Relaxed structures from a DFT study of Y on Al's site in InAl7N8 (Cm)

They can include metastable forms and reference structures, such as a clean host or a free molecule. Learned potentials proposed many of the starting structures, and made any amorphous part.

A periodic cell (Al55In8N64Y), relaxed in r2SCAN:
128
Lattice="-10.1702 -6.3149 -0.003 10.1702 -6.3149 0.003 0.0301 -6.3149 10.9582" pbc="T T T"
Al -0.022 -9.477 0.043
N 1.923 -9.479 0.029
In -10.155 -6.316 0.004
N -8.042 -6.316 0.008
Al -5.09 -6.315 0.032
N -3.146 -6.315 0.023
N 2.094 -6.315 0.006
Al 5.049 -6.315 0.042
N 7.012 -6.315 0.041
Al -0.022 -3.153 0.043
N 1.923 -3.152 0.029
Al -2.543 -10.995 0.908
Al -7.597 -7.896 0.947
Al 2.527 -7.894 0.947
Al 7.627 -7.949 0.911
Al 2.527 -4.737 0.947
Al 2.573 -11.05 0.951
N -0.659 -10.945 1.032
N -0.654 -8.011 1.026
Al -2.537 -7.885 0.954
N -5.723 -7.782 1.006
N 4.391 -7.783 0.996
N -5.724 -4.848 1.006
N 4.391 -4.847 0.996
Al -2.537 -4.744 0.954
N -0.654 -4.62 1.025
N -0.659 -1.686 1.032
N -3.278 -10.831 2.623
N 6.892 -8.114 2.625
N -8.216 -7.935 2.747
Al 5.034 -7.938 2.725
Al 5.034 -4.692 2.726
Al 0.067 -11.013 2.755
N 1.955 -11.01 2.751
Al -10.103 -7.933 2.751
Al -5.094 -7.866 2.758
Al 0.004 -7.909 2.764
N 1.924 -7.907 2.773
N -3.176 -7.828 2.761
Al -5.095 -4.765 2.758
N -3.176 -4.803 2.761
Al 0.004 -4.721 2.764
N 1.924 -4.723 2.773
N -0.702 -9.477 3.527
N -5.807 -6.315 3.524
N 4.446 -6.316 3.515
N -0.702 -3.153 3.527
Y -2.526 -12.63 3.63
Al 7.566 -9.544 3.633
Al -2.604 -9.401 3.63
N -0.306 -12.63 3.693
Al 2.467 -12.63 3.659
Al -7.57 -9.471 3.666
N -5.671 -9.452 3.683
Al 2.6 -9.475 3.669
N 4.499 -9.493 3.685
Al -2.481 -6.315 3.662
N -0.559 -6.315 3.672
Al 2.522 -6.316 3.654
In 0.014 -15.785 5.486
N 2.003 -12.63 5.545
N -8.045 -9.467 5.492
Al -5.083 -9.468 5.52
N -3.126 -9.475 5.504
In 0.015 -9.475 5.486
N 2.126 -9.477 5.495
Al 5.087 -9.475 5.522
N 7.044 -9.47 5.506
In -5.067 -6.315 5.473
N -2.948 -6.315 5.491
Al 0.007 -6.314 5.519
N 1.966 -6.315 5.507
In 5.058 -6.314 5.523
Al 0.077 -12.63 5.56
N -3.023 -12.629 5.734
Al 7.656 -11.057 6.441
Al -7.611 -11.039 6.443
Al -2.513 -7.888 6.438
Al 2.56 -7.904 6.446
Al -2.518 -14.227 6.505
Al 2.589 -14.216 6.452
N -0.632 -14.092 6.504
N -0.633 -11.167 6.504
Al -2.518 -11.032 6.504
Al 2.59 -11.043 6.452
N -5.739 -10.917 6.508
N 4.463 -10.936 6.504
N -5.707 -8.007 6.502
N 4.431 -8.026 6.511
N -0.633 -7.776 6.501
N -0.634 -4.854 6.501
Al 0.02 -14.192 8.246
N -8.245 -11.071 8.248
Al 0.019 -11.067 8.246
Al -5.074 -11.024 8.245
Al 5.102 -11.034 8.245
N 7.019 -11.037 8.25
Al -5.068 -7.911 8.242
N -3.151 -7.908 8.247
Al 0.015 -7.873 8.244
Al 5.096 -7.921 8.249
Al 0.014 -4.757 8.244
N -3.163 -14.246 8.282
N 1.932 -14.193 8.253
N 1.932 -11.067 8.253
N -3.163 -11.014 8.282
N 1.926 -7.874 8.251
N -0.693 -12.63 8.999
N -5.779 -9.466 9.008
N 4.391 -9.478 9.011
N -0.688 -6.315 9.014
Al -2.464 -15.789 9.127
N -0.545 -15.791 9.148
Al 2.506 -15.789 9.14
Al -7.554 -12.63 9.135
N -5.633 -12.629 9.14
Al -2.583 -12.63 9.135
Al 2.611 -12.63 9.14
N 4.533 -12.63 9.148
Al 7.594 -12.63 9.141
Al -2.464 -9.471 9.127
N -0.546 -9.469 9.148
Al 2.506 -9.471 9.14
N -2.925 -15.756 10.928
N -2.924 -9.503 10.928
In -5.033 -15.794 10.954
In 0.017 -12.63 10.956
In -5.034 -9.466 10.954

A periodic cell (Al27In4N32Y), relaxed in HSE06:
64
Lattice="-5.0701 6.3149 5.4776 5.0701 6.3149 -5.4776 -5.1002 6.3149 -5.4806" pbc="T T T"
Al 0.043 11.022 -8.211
N -0.738 9.498 -7.436
Al -2.637 9.419 -7.328
Y -2.554 12.637 -7.331
N -0.338 12.637 -7.275
Al -2.637 15.854 -7.328
N -3.002 6.322 -5.478
N -3.169 9.49 -5.459
In -0.004 9.491 -5.488
N 2.098 9.526 -5.503
N -3.168 15.783 -5.459
Al -0.033 6.322 -5.443
N 1.922 6.322 -5.431
Al -5.12 9.479 -5.44
Al -5.12 15.795 -5.44
N -3.058 12.637 -5.229
Al -2.549 7.9 -4.555
Al 2.527 7.963 -4.573
N -0.688 7.798 -4.507
N -5.754 8.005 -4.457
N -5.755 10.931 -4.45
Al -2.553 11.043 -4.452
N -0.661 11.17 -4.461
Al -2.553 14.23 -4.451
N -5.755 14.343 -4.45
N -5.754 17.268 -4.457
N 1.795 4.532 -2.855
N 1.795 8.113 -2.855
Al -0.068 4.703 -2.762
Al -0.068 7.941 -2.762
N -3.129 4.711 -2.742
Al -5.027 7.937 -2.733
N -3.129 7.933 -2.742
Al -5.104 11.034 -2.71
N -3.196 11.021 -2.663
Al -0.018 11.086 -2.714
Al -5.104 14.24 -2.71
N -3.196 14.252 -2.662
N -0.657 6.322 -1.972
N -5.808 9.461 -1.958
N -0.733 12.637 -1.951
N -0.595 3.139 -1.802
Al -2.493 3.17 -1.823
Al -2.606 6.322 -1.836
Al -2.493 9.474 -1.823
N -0.595 9.505 -1.802
Al -7.583 12.637 -1.821
N -5.662 12.637 -1.815
Al -2.619 12.637 -1.813
In -0.006 0.007 -0.004
N -3.089 6.322 0.045
In -0.043 6.322 0.031
N -2.972 9.433 -0.025
In -5.074 9.468 -0.011
Al -5.025 6.322 0.071
Al -2.543 10.996 0.905
Al -7.618 11.058 0.923
Al -2.525 4.743 0.97
N -5.731 7.789 1.017
Al -2.525 7.901 0.969
N -5.758 11.161 0.971
N -3.175 4.805 2.768
N -3.175 7.839 2.768
Al -5.088 7.872 2.764

A periodic cell (Al27In4N32Y, charge +1, net moment 1 μB), relaxed in HSE06:
64
Lattice="-5.0701 6.3149 5.4776 5.0701 6.3149 -5.4776 -5.1002 6.3149 -5.4806" pbc="T T T"
Al 0.033 11.026 -8.222
N -0.736 9.497 -7.446
Al -2.63 9.423 -7.339
Y -2.574 12.638 -7.288
N -0.371 12.637 -7.278
Al -2.631 15.851 -7.339
Al -0.031 6.322 -5.451
Al -5.111 9.461 -5.458
N -3.164 9.491 -5.47
In -0.001 9.492 -5.501
N 2.105 9.525 -5.493
Al -5.112 15.814 -5.458
N -3.164 15.783 -5.47
N 1.921 6.322 -5.433
N -3.101 12.637 -5.103
Al -2.548 7.893 -4.562
Al 2.534 7.949 -4.571
N -0.686 7.801 -4.519
N -5.75 8.005 -4.47
N -5.73 10.922 -4.458
N -0.68 11.182 -4.486
N -5.731 14.353 -4.458
N -5.75 17.27 -4.47
Al -2.557 10.976 -4.403
Al -2.557 14.299 -4.403
N 1.81 4.565 -2.843
Al -0.061 4.696 -2.783
Al -0.061 7.948 -2.783
N 1.811 8.08 -2.843
N -3.133 4.713 -2.75
Al -5.037 7.933 -2.745
N -3.133 7.931 -2.749
Al -5.1 11.035 -2.701
Al -0.025 11.09 -2.724
Al -5.1 14.239 -2.701
N -3.197 11.013 -2.639
N -3.197 14.262 -2.64
N -0.645 6.322 -1.994
N -5.806 9.462 -1.968
N -0.734 12.637 -1.962
Al -2.61 6.322 -1.861
N -0.59 3.142 -1.816
Al -2.489 3.185 -1.814
Al -2.489 9.459 -1.814
N -0.59 9.503 -1.816
Al -7.586 12.637 -1.832
N -5.665 12.637 -1.827
Al -2.616 12.637 -1.802
N -3.068 6.322 0.032
In -0.139 6.322 0.005
N -2.966 9.433 -0.016
In -5.071 9.467 -0.024
N -8.07 12.638 -0.015
Al -5.003 6.322 0.052
Al -2.536 11.009 0.907
Al -7.618 11.067 0.915
Al -2.527 4.738 0.968
N -5.75 7.777 0.992
Al -2.527 7.907 0.968
N -5.756 11.157 0.959
N -3.177 4.8 2.752
N -3.177 7.845 2.752
Al -5.095 7.869 2.753
In -5.073 6.323 5.465

A periodic cell (Al27In4N32Y, charge -2), relaxed in HSE06:
64
Lattice="-5.0701 6.3149 5.4776 5.0701 6.3149 -5.4776 -5.1002 6.3149 -5.4806" pbc="T T T"
In -0.035 12.631 -10.949
Al -0.018 10.99 -8.23
N -0.759 9.469 -7.443
Al -2.648 9.423 -7.325
Y -2.639 12.63 -7.259
N -0.324 12.63 -7.294
Al -2.648 15.838 -7.324
N -3.001 6.316 -5.456
In 0.025 9.465 -5.51
N 2.119 9.534 -5.501
Al -0.027 6.315 -5.427
N 1.934 6.316 -5.441
Al -5.108 9.549 -5.446
N -3.15 9.483 -5.449
Al -0.091 12.631 -5.365
Al -5.108 15.712 -5.446
N -3.15 15.778 -5.449
N -2.685 12.631 -5.111
Al 2.531 7.965 -4.578
N -0.668 7.804 -4.517
Al -2.533 7.888 -4.519
N -5.756 8.03 -4.492
N -5.759 11 -4.46
N -5.757 14.259 -4.462
N -5.756 17.231 -4.492
Al -2.489 11.012 -4.41
N -0.595 11.086 -4.411
Al -2.488 14.249 -4.409
N 1.799 4.524 -2.879
N 1.798 8.107 -2.878
N -3.227 4.635 -2.759
Al -5.088 7.956 -2.752
N -3.228 7.997 -2.76
Al -0.097 4.778 -2.705
Al -0.098 7.854 -2.707
Al -5.11 11.049 -2.732
Al 0.011 11.055 -2.685
Al -5.11 14.211 -2.733
N -3.199 11.013 -2.639
N -3.199 14.248 -2.639
N -1.052 6.317 -2.217
N -5.829 9.477 -1.964
N -0.715 12.63 -1.951
Al -2.831 6.316 -1.867
N -0.599 3.147 -1.795
Al -2.498 3.174 -1.82
Al -2.498 9.457 -1.82
N -0.599 9.484 -1.795
Al -7.571 12.63 -1.796
N -5.657 12.63 -1.795
Al -2.607 12.631 -1.825
In 0.065 6.313 -0.197
N -2.95 9.411 -0.024
In -5.044 9.482 -0.031
N -3.192 6.315 0.062
Al -2.539 10.981 0.899
Al -2.529 4.777 0.96
Al -2.528 7.853 0.959
Al -7.603 11.058 0.959
N -5.737 11.142 0.962
N -5.664 7.86 1.066
N -3.158 4.804 2.792
N -3.158 7.827 2.791
Al -5.059 7.892 2.793

A periodic cell (Al27In4N32Y, charge -1, net moment 1 μB), relaxed in HSE06:
64
Lattice="-5.0701 6.3149 5.4776 5.0701 6.3149 -5.4776 -5.1002 6.3149 -5.4806" pbc="T T T"
Al 0.005 11.007 -8.22
N -0.75 9.48 -7.441
Al -2.644 9.419 -7.328
Y -2.613 12.63 -7.285
N -0.356 12.63 -7.278
Al -2.644 15.842 -7.328
N -3.004 6.316 -5.47
In 5.062 6.315 -5.478
N -3.16 9.485 -5.455
In 0.007 9.479 -5.499
N 2.107 9.529 -5.499
N -3.16 15.776 -5.455
Al -0.033 6.316 -5.434
N 1.925 6.316 -5.436
Al -5.115 9.515 -5.447
Al -5.115 15.746 -5.447
N -2.925 12.63 -5.124
Al 2.53 7.96 -4.576
N -0.684 7.801 -4.513
Al -2.548 7.894 -4.543
N -5.754 8.016 -4.478
N -5.753 10.968 -4.457
N -5.753 14.293 -4.457
N -5.754 17.244 -4.477
Al -2.525 11.023 -4.419
N -0.634 11.137 -4.444
Al -2.525 14.238 -4.419
N 1.795 4.528 -2.868
N 1.795 8.104 -2.868
N -3.181 4.68 -2.751
N -3.181 7.951 -2.751
Al -0.084 4.726 -2.741
Al -5.065 7.939 -2.742
Al -0.084 7.905 -2.741
Al -5.108 11.039 -2.722
Al -0.007 11.072 -2.705
Al -5.108 14.222 -2.722
N -3.2 11.006 -2.64
N -3.2 14.255 -2.64
N -0.851 6.316 -2.086
N -5.82 9.466 -1.964
N -0.728 12.63 -1.953
Al -2.703 6.315 -1.851
N -0.601 3.134 -1.804
Al -2.499 3.173 -1.818
Al -2.499 9.458 -1.818
N -0.601 9.497 -1.804
Al -7.578 12.63 -1.811
N -5.661 12.63 -1.804
Al -2.618 12.63 -1.818
In 0.036 6.316 -0.085
N -3.133 6.315 0.049
N -2.963 9.417 -0.022
In -5.063 9.467 -0.022
Al -5.067 6.316 0.083
Al -2.54 10.986 0.901
Al -7.618 11.052 0.935
Al -2.52 4.758 0.964
N -5.704 7.809 1.034
Al -2.52 7.873 0.964
N -5.754 11.146 0.964
N -3.168 4.801 2.777
N -3.168 7.83 2.777
Al -5.077 7.874 2.773

A periodic cell (Al27In4N32Y), relaxed in DD-RSH-CAM:
64
Lattice="-5.0701 6.3149 5.4776 5.0701 6.3149 -5.4776 -5.1002 6.3149 -5.4806" pbc="T T T"
Al 0.043 11.021 -8.212
N -0.737 9.497 -7.438
Al -2.636 9.418 -7.33
Y -2.555 12.637 -7.33
N -0.339 12.637 -7.276
Al -2.636 15.855 -7.33
N -3.001 6.322 -5.478
In 5.062 6.322 -5.481
N -3.167 9.49 -5.459
In -0.007 9.491 -5.488
N 2.098 9.526 -5.503
N -3.167 15.784 -5.459
Al -0.035 6.322 -5.441
N 1.923 6.322 -5.431
Al -5.121 9.479 -5.439
Al -5.121 15.794 -5.439
N -3.058 12.637 -5.229
Al -2.547 7.899 -4.554
Al 2.528 7.966 -4.572
N -0.688 7.797 -4.505
N -5.754 8.008 -4.456
Al -2.552 11.047 -4.451
N -0.661 11.172 -4.46
Al -2.552 14.227 -4.451
N -5.754 17.266 -4.456
N -5.756 10.929 -4.449
N -5.756 14.345 -4.449
N 1.795 4.531 -2.855
N 1.795 8.113 -2.855
Al -0.067 4.704 -2.763
Al -0.067 7.94 -2.763
N -3.129 4.711 -2.742
Al -5.027 7.938 -2.734
N -3.129 7.933 -2.742
Al -5.105 11.033 -2.711
N -3.196 11.022 -2.663
Al -0.019 11.088 -2.714
Al -5.105 14.241 -2.711
N -3.195 14.252 -2.663
N -0.655 6.322 -1.973
N -5.807 9.462 -1.96
N -0.733 12.637 -1.952
N -0.596 3.139 -1.803
Al -2.493 3.17 -1.822
Al -2.604 6.322 -1.838
Al -2.494 9.474 -1.822
N -0.596 9.505 -1.803
Al -7.585 12.637 -1.821
N -5.664 12.637 -1.816
Al -2.617 12.637 -1.813
N -3.087 6.322 0.045
In -0.047 6.322 0.034
N -2.972 9.433 -0.026
In -5.077 9.468 -0.01
Al -5.024 6.322 0.071
Al -2.542 10.993 0.906
Al -7.617 11.06 0.924
Al -2.523 4.741 0.969
N -5.731 7.787 1.018
Al -2.523 7.903 0.969
N -5.758 11.162 0.973
N -3.175 4.804 2.768
N -3.175 7.839 2.767
Al -5.089 7.871 2.763

A periodic cell (Al27In4N32Y, charge -1, net moment 1 μB), relaxed in DD-RSH-CAM:
64
Lattice="-5.0701 6.3149 5.4776 5.0701 6.3149 -5.4776 -5.1002 6.3149 -5.4806" pbc="T T T"
Al 0.007 11.006 -8.22
N -0.748 9.48 -7.442
Al -2.642 9.418 -7.33
Y -2.611 12.63 -7.289
N -0.354 12.63 -7.278
Al -2.642 15.843 -7.33
N -3.003 6.316 -5.471
In 5.06 6.315 -5.476
N -3.158 9.485 -5.455
In 0.003 9.48 -5.497
N 2.106 9.528 -5.5
N -3.158 15.776 -5.455
Al -0.036 6.316 -5.434
N 1.925 6.315 -5.436
Al -5.116 9.514 -5.446
Al -5.116 15.747 -5.446
N -2.931 12.63 -5.129
Al 2.531 7.963 -4.575
N -0.685 7.798 -4.511
Al -2.547 7.893 -4.543
N -5.754 8.018 -4.476
N -5.755 10.963 -4.454
N -5.755 14.298 -4.455
N -5.754 17.243 -4.476
Al -2.525 11.028 -4.42
N -0.635 11.141 -4.443
Al -2.525 14.232 -4.42
N 1.796 4.526 -2.869
N 1.796 8.106 -2.869
N -3.18 4.682 -2.751
N -3.18 7.95 -2.751
Al -0.084 4.725 -2.742
Al -5.063 7.94 -2.743
Al -0.084 7.906 -2.742
Al -5.108 11.038 -2.722
Al -0.008 11.073 -2.706
Al -5.108 14.223 -2.722
N -3.2 11.007 -2.642
N -3.2 14.254 -2.642
N -0.844 6.316 -2.082
N -5.818 9.466 -1.964
N -0.728 12.63 -1.953
Al -2.697 6.315 -1.852
N -0.603 3.133 -1.805
Al -2.5 3.172 -1.818
Al -2.5 9.459 -1.818
N -0.603 9.498 -1.805
Al -7.58 12.63 -1.811
N -5.663 12.63 -1.805
Al -2.616 12.63 -1.818
In 0.029 6.315 -0.077
N -3.129 6.315 0.049
N -2.964 9.418 -0.023
In -5.067 9.466 -0.019
Al -5.063 6.316 0.084
Al -2.539 10.983 0.902
Al -7.617 11.053 0.935
Al -2.519 4.755 0.963
N -5.705 7.805 1.035
Al -2.519 7.876 0.963
N -5.755 11.148 0.966
N -3.169 4.8 2.776
N -3.169 7.831 2.776
Al -5.078 7.872 2.772

A periodic cell (Al27In4N32Y, charge +1, net moment 1 μB), relaxed in DD-RSH-CAM:
64
Lattice="-5.0701 6.3149 5.4776 5.0701 6.3149 -5.4776 -5.1002 6.3149 -5.4806" pbc="T T T"
Al 0.032 11.022 -8.223
N -0.736 9.494 -7.449
Al -2.629 9.42 -7.337
Y -2.597 12.637 -7.274
N -0.378 12.637 -7.281
Al -2.629 15.854 -7.338
Al -5.113 9.468 -5.455
N -3.163 9.489 -5.465
In -0.003 9.49 -5.504
N 2.104 9.528 -5.494
Al -5.113 15.807 -5.455
N -3.163 15.785 -5.465
Al -0.031 6.322 -5.449
N 1.926 6.322 -5.438
N -3.102 12.637 -5.081
Al -2.542 7.888 -4.561
Al 2.535 7.956 -4.577
N -0.683 7.8 -4.515
N -5.75 8.009 -4.47
N -5.732 10.927 -4.458
N -0.676 11.18 -4.485
N -5.732 14.347 -4.458
N -5.75 17.266 -4.47
Al -2.545 10.965 -4.398
Al -2.545 14.31 -4.398
N 1.813 4.558 -2.848
Al -0.058 4.697 -2.783
Al -0.058 7.947 -2.783
N 1.813 8.086 -2.848
N -3.135 4.713 -2.75
Al -5.039 7.938 -2.746
N -3.135 7.932 -2.75
Al -5.101 11.035 -2.705
Al -0.022 11.092 -2.724
Al -5.101 14.239 -2.705
N -3.196 11.012 -2.644
N -3.196 14.262 -2.644
N -0.648 6.322 -2.006
N -5.806 9.466 -1.972
N -0.732 12.637 -1.963
Al -2.612 6.322 -1.866
N -0.591 3.142 -1.818
Al -2.49 3.186 -1.811
Al -2.49 9.459 -1.811
N -0.591 9.502 -1.817
Al -7.585 12.637 -1.829
N -5.663 12.637 -1.826
Al -2.612 12.637 -1.808
N -3.067 6.322 0.031
In -0.17 6.322 -0.006
N -2.966 9.432 -0.017
In -5.073 9.469 -0.026
N -8.069 12.637 -0.013
Al -5.007 6.322 0.053
Al -2.535 11.004 0.901
Al -7.612 11.072 0.916
Al -2.526 4.734 0.971
N -5.746 7.779 0.993
Al -2.526 7.91 0.971
N -5.753 11.159 0.962
N -3.176 4.8 2.756
N -3.176 7.845 2.756
Al -5.092 7.867 2.753
In -5.074 6.322 5.464

A periodic cell (Al27In4N32Y, charge -2), relaxed in DD-RSH-CAM:
64
Lattice="-5.0701 6.3149 5.4776 5.0701 6.3149 -5.4776 -5.1002 6.3149 -5.4806" pbc="T T T"
In -0.037 12.631 -10.947
Al -0.014 10.989 -8.23
N -0.756 9.47 -7.444
Al -2.646 9.423 -7.328
Y -2.642 12.63 -7.26
N -0.325 12.63 -7.295
Al -2.646 15.838 -7.327
N -3 6.315 -5.457
In 0.021 9.466 -5.506
N 2.118 9.533 -5.503
Al -0.03 6.315 -5.427
N 1.935 6.316 -5.44
Al -5.109 9.548 -5.446
N -3.148 9.483 -5.45
Al -0.085 12.631 -5.365
Al -5.109 15.714 -5.446
N -3.148 15.778 -5.45
N -2.696 12.631 -5.116
Al 2.533 7.969 -4.577
N -0.669 7.801 -4.516
Al -2.532 7.887 -4.519
N -5.756 8.032 -4.489
N -5.761 10.995 -4.458
N -5.759 14.265 -4.46
N -5.756 17.229 -4.49
Al -2.488 11.018 -4.411
N -0.596 11.092 -4.411
Al -2.488 14.244 -4.411
N 1.801 4.523 -2.88
N 1.8 8.107 -2.879
N -3.224 4.636 -2.759
Al -5.084 7.957 -2.752
N -3.225 7.995 -2.759
Al -0.097 4.777 -2.707
Al -0.098 7.856 -2.709
Al -5.111 11.048 -2.732
Al 0.009 11.056 -2.686
Al -5.111 14.213 -2.733
N -3.199 11.014 -2.641
N -3.199 14.247 -2.641
N -1.043 6.317 -2.205
N -5.827 9.475 -1.965
N -0.715 12.63 -1.951
Al -2.823 6.316 -1.869
N -0.602 3.145 -1.796
Al -2.499 3.172 -1.82
Al -2.499 9.459 -1.821
N -0.602 9.486 -1.796
Al -7.574 12.63 -1.797
N -5.659 12.63 -1.797
Al -2.606 12.631 -1.825
In 0.06 6.314 -0.188
N -2.952 9.412 -0.026
In -5.048 9.481 -0.027
N -3.186 6.315 0.063
Al -2.537 10.977 0.9
Al -2.529 4.773 0.96
Al -2.528 7.857 0.959
Al -7.602 11.059 0.958
N -5.739 11.145 0.964
N -5.666 7.854 1.067
N -3.16 4.803 2.792
N -3.159 7.827 2.792
Al -5.061 7.89 2.791
